Relaxed structures from a DFT study of gaseous MoHF3; name: trifluorohydridomolybdenum

They can include metastable forms and fragments. An ion may have rearranged or come apart. Learned potentials proposed many of the starting structures.

The neutral form of MoHF3 (3 F, 1 H and 1 Mo atoms, triplet), relaxed in ωB97X-D3(BJ):
5
pbc="F F F"
Mo -0.078 0.121 0.09
H 0.687 -1.054 -0.781
F 1.047 1.528 -0.31
F 0.059 -0.653 1.76
F -1.714 0.059 -0.759

The cation of MoHF3 (3 F, 1 H and 1 Mo atoms, charge +1, doublet), relaxed in ωB97X-D3(BJ):
5
pbc="F F F"
Mo 0.004 0.109 0.133
H 0.706 -1.091 -0.748
F 0.936 1.495 -0.426
F -0.056 -0.676 1.704
F -1.59 0.163 -0.663

The anion of MoHF3 (3 F, 1 H and 1 Mo atoms, charge -1, quartet), relaxed in ωB97X-D3(BJ):
5
pbc="F F F"
Mo -0.147 0.05 -0.008
H 0.605 -1.105 -1.044
F 1.078 1.568 0.235
F 0.276 -0.396 1.861
F -1.813 -0.116 -1.044
